Relaxed surfaces of MoCoB2 (Pnma)

Miller indices refer to the conventional cell with roughly a = 5.8 Å, b = 3.1 Å, c = 7.9 Å. A slab's termination, or an adsorbate's site, needn't be the most stable one. Unless it was free, the lattice is the bulk crystal's, which may come from another functional.

A (001) slab (16 B, 8 Co and 8 Mo atoms), relaxed in PBEsol:
32
Lattice="3.0964 0 0 0 5.8223 0 0 0 29.2242" pbc="T T F"
B 0.774 0.86 7.37
B 2.322 1.553 7.738
Co 0.774 2.831 7.71
Mo 2.322 5.124 7.827
B 0.774 4.256 9.296
Co 2.322 2.957 9.513
Mo 0.774 0.819 9.729
B 2.322 4.872 10.059
B 2.322 1.968 11.244
Mo 0.774 3.662 11.581
Co 2.322 0.067 11.725
B 0.774 1.359 12.022
B 2.322 4.47 13.247
Co 0.774 5.763 13.544
Mo 2.322 2.155 13.646
B 0.774 3.861 13.996
B 0.774 0.95 15.228
Mo 2.322 5.067 15.579
Co 0.774 2.852 15.68
B 2.322 1.559 15.977
B 0.774 4.271 17.203
Co 2.322 2.978 17.499
Mo 0.774 0.751 17.643
B 2.322 4.879 17.98
B 2.322 1.961 19.165
Mo 0.774 3.73 19.495
Co 2.322 0.046 19.712
B 0.774 1.345 19.928
Mo 2.322 2.213 21.397
B 2.322 4.464 21.486
Co 0.774 5.743 21.515
B 0.774 3.771 21.854

A (210) slab (40 B, 20 Co and 20 Mo atoms), relaxed in PBEsol:
80
Lattice="7.9286 0 0 0 8.5001 0 0 0 24.2274" pbc="T T F"
Co 6.984 0.373 7.352
Co 4.909 4.623 7.352
B 7.304 2.323 7.47
B 4.589 6.573 7.47
B 2.708 2.04 7.751
B 6.635 3.882 7.85
B 1.256 6.29 7.751
B 5.258 8.132 7.85
Mo 5.004 1.947 7.992
Mo 6.889 6.197 7.992
Mo 1.009 3.974 8.11
Mo 2.955 8.224 8.11
B 3.345 3.591 8.202
B 0.619 7.841 8.202
Co 0.954 1.383 8.333
Co 3.011 5.633 8.333
Co 7.075 2.601 9.45
Co 4.818 6.851 9.45
B 4.598 0.344 9.55
B 7.294 4.594 9.55
B 1.357 0.096 9.793
B 2.608 4.346 9.793
Mo 4.973 4.204 9.91
Mo 6.919 8.454 9.91
Mo 2.936 2.044 10.054
Mo 1.028 6.294 10.054
B 5.35 1.907 10.15
B 6.543 6.157 10.15
B 0.639 1.632 10.405
B 3.325 5.882 10.405
Co 0.924 3.65 10.6
Co 3.04 7.9 10.6
Co 4.879 0.614 11.543
Co 7.014 4.864 11.543
B 4.589 2.63 11.63
B 7.304 6.88 11.63
B 1.364 2.334 11.971
B 2.6 6.584 11.971
Mo 0.998 0.05 12.127
Mo 6.931 2.206 12.101
Mo 2.967 4.3 12.127
Mo 4.962 6.456 12.101
B 5.329 4.172 12.256
B 6.564 8.422 12.256
B 0.625 3.876 12.598
B 3.34 8.126 12.598
Co 3.049 1.642 12.685
Co 0.915 5.892 12.685
Co 4.888 2.856 13.628
Co 7.005 7.106 13.628
B 7.29 0.624 13.823
B 4.603 4.874 13.823
B 2.579 0.348 14.077
B 1.386 4.599 14.077
Mo 4.993 0.212 14.174
Mo 6.9 4.462 14.174
Mo 1.009 2.302 14.317
Mo 2.955 6.552 14.317
B 6.572 2.16 14.435
B 5.321 6.41 14.435
B 3.33 1.912 14.677
B 0.634 6.162 14.677
Co 3.11 3.905 14.777
Co 0.854 8.155 14.777
Co 6.975 0.873 15.895
Co 4.918 5.123 15.895
B 7.309 2.915 16.026
B 4.584 7.165 16.026
Mo 4.973 2.532 16.118
Mo 6.92 6.782 16.118
Mo 2.925 0.309 16.236
Mo 1.04 4.559 16.236
B 2.671 2.624 16.378
B 1.294 6.874 16.378
B 5.22 0.216 16.476
B 6.673 4.466 16.476
B 3.339 4.183 16.758
B 0.625 8.433 16.758
Co 0.945 1.883 16.876
Co 3.02 6.133 16.876

A (102) slab (32 B, 16 Co and 16 Mo atoms), relaxed in PBEsol:
64
Lattice="3.0964 0 0 0 14.0876 0 0 0 26.9494" pbc="T T F"
Mo 2.322 9.267 7.552
Mo 2.322 12.68 7.601
Co 2.322 6.46 7.725
Co 2.322 2.869 7.9
B 0.774 10.887 7.883
B 0.774 7.688 8.13
B 2.322 0.763 8.237
B 0.774 14.006 8.38
B 2.322 4.684 8.565
B 0.774 3.8 8.697
B 2.322 10.939 8.965
Co 0.774 1.678 9.224
B 2.322 7.738 9.166
Co 0.774 12.135 9.5
Mo 0.774 5.878 9.791
Mo 0.774 9.368 9.917
Mo 2.322 14.021 10.516
Mo 2.322 3.44 10.595
Co 2.322 11.229 11.018
Co 2.322 7.613 11.142
B 0.774 1.554 11.188
B 0.774 12.476 11.506
B 2.322 5.566 11.594
B 0.774 4.631 11.841
B 2.322 9.436 11.839
B 0.774 8.493 12.111
B 2.322 1.636 12.17
B 2.322 12.572 12.447
Co 0.774 6.451 12.555
Co 0.774 2.838 12.672
Mo 0.774 0.107 13.104
Mo 0.774 10.645 13.065
Mo 2.322 4.706 13.845
Mo 2.322 8.255 13.885
Co 2.322 1.975 14.278
Co 2.322 12.449 14.394
B 0.774 6.328 14.503
B 0.774 3.177 14.779
B 2.322 10.407 14.838
B 2.322 0.181 15.108
B 0.774 9.464 15.11
B 2.322 6.424 15.443
B 0.774 13.334 15.356
B 2.322 3.258 15.762
Co 0.774 11.287 15.807
Co 0.774 7.671 15.931
Mo 0.774 1.372 16.354
Mo 0.774 4.88 16.434
Mo 2.322 9.532 17.033
Mo 2.322 13.022 17.159
Co 2.322 6.765 17.449
Co 2.322 3.134 17.725
B 0.774 11.162 17.784
B 0.774 7.961 17.985
B 2.322 1.013 18.252
B 0.774 0.129 18.384
B 2.322 4.894 18.569
B 0.774 4.05 18.712
B 2.322 11.213 18.82
Co 0.774 1.944 19.049
B 2.322 8.013 19.067
Co 0.774 12.44 19.224
Mo 0.774 6.22 19.348
Mo 0.774 9.633 19.398

A (112) slab (40 B, 20 Co and 20 Mo atoms), relaxed in PBEsol:
80
Lattice="6.5945 0 0 2.9078 9.6311 0 0 0 25.5415" pbc="T T F"
B 3.272 1.25 7.485
B 1.671 4.217 7.945
B 5.033 6.652 7.95
B 8.755 9.141 7.858
Mo 1.177 1.124 8.114
Co 6.093 3.4 8.14
Co 5.069 1.202 8.215
Co 3.088 5.729 8.19
Mo 6.456 8.589 8.155
B 8.482 7.504 8.339
Co 3.788 8.135 8.356
B 4.923 5.012 8.53
Mo 3.412 3.187 8.678
Mo 7.004 5.819 8.668
B 3.216 0.945 9.194
B 1.071 3.217 9.219
B 4.782 9.364 9.621
B 6.32 2.103 9.653
B 3.756 5.104 10.023
B 7.397 7.66 9.979
Co 2.554 6.811 10.275
Mo 5.118 7.033 10.327
Mo 9.144 9.437 10.269
Co 4.499 1.858 10.529
Co 1.892 4.461 10.517
Co 6.483 9.272 10.624
Mo 5.763 4.204 10.713
Mo 1.781 1.817 10.866
B 7.245 6.08 10.89
B 3.565 3.549 11.048
B 4.592 9.117 11.384
B 6.151 1.805 11.505
B 3.371 7.856 11.786
B 4.85 0.546 12.004
B 5.973 6.047 12.216
B 2.298 3.567 12.377
Mo 3.716 5.469 12.439
Mo 7.772 7.81 12.41
Co 7.659 5.171 12.699
Co 2.964 0.358 12.771
Co 6.984 2.908 12.843
Co 5.085 7.721 12.77
Mo 0.276 0.269 13.131
Mo 4.332 2.61 13.103
B 5.751 4.512 13.164
B 2.076 2.032 13.326
B 3.198 7.533 13.537
B 4.678 0.223 13.755
B 1.898 6.274 14.036
B 6.364 8.594 14.157
B 4.483 4.53 14.494
B 0.804 1.999 14.651
Mo 6.267 6.262 14.675
Mo 2.286 3.875 14.828
Co 4.473 8.438 14.918
Co 6.156 3.618 15.024
Co 3.549 6.222 15.012
Mo 2.93 1.046 15.214
Co 5.494 1.268 15.266
Mo 8.407 8.274 15.272
B 4.293 2.975 15.518
B 0.651 0.419 15.563
B 8.323 5.976 15.888
B 6.175 8.347 15.921
B 6.978 4.862 16.323
B 4.833 7.134 16.347
Mo 1.044 2.26 16.873
Mo 4.636 4.892 16.864
B 3.125 3.067 17.011
B 6.161 0.575 17.202
Co 7.168 9.575 17.186
Co 2.979 6.877 17.326
Co 4.961 2.35 17.352
Co 1.955 4.679 17.402
Mo 6.871 6.955 17.428
Mo 4.5 9.121 17.387
B 3.016 1.427 17.592
B 6.377 3.863 17.596
B 8.796 8.57 17.684
B 4.777 6.829 18.057
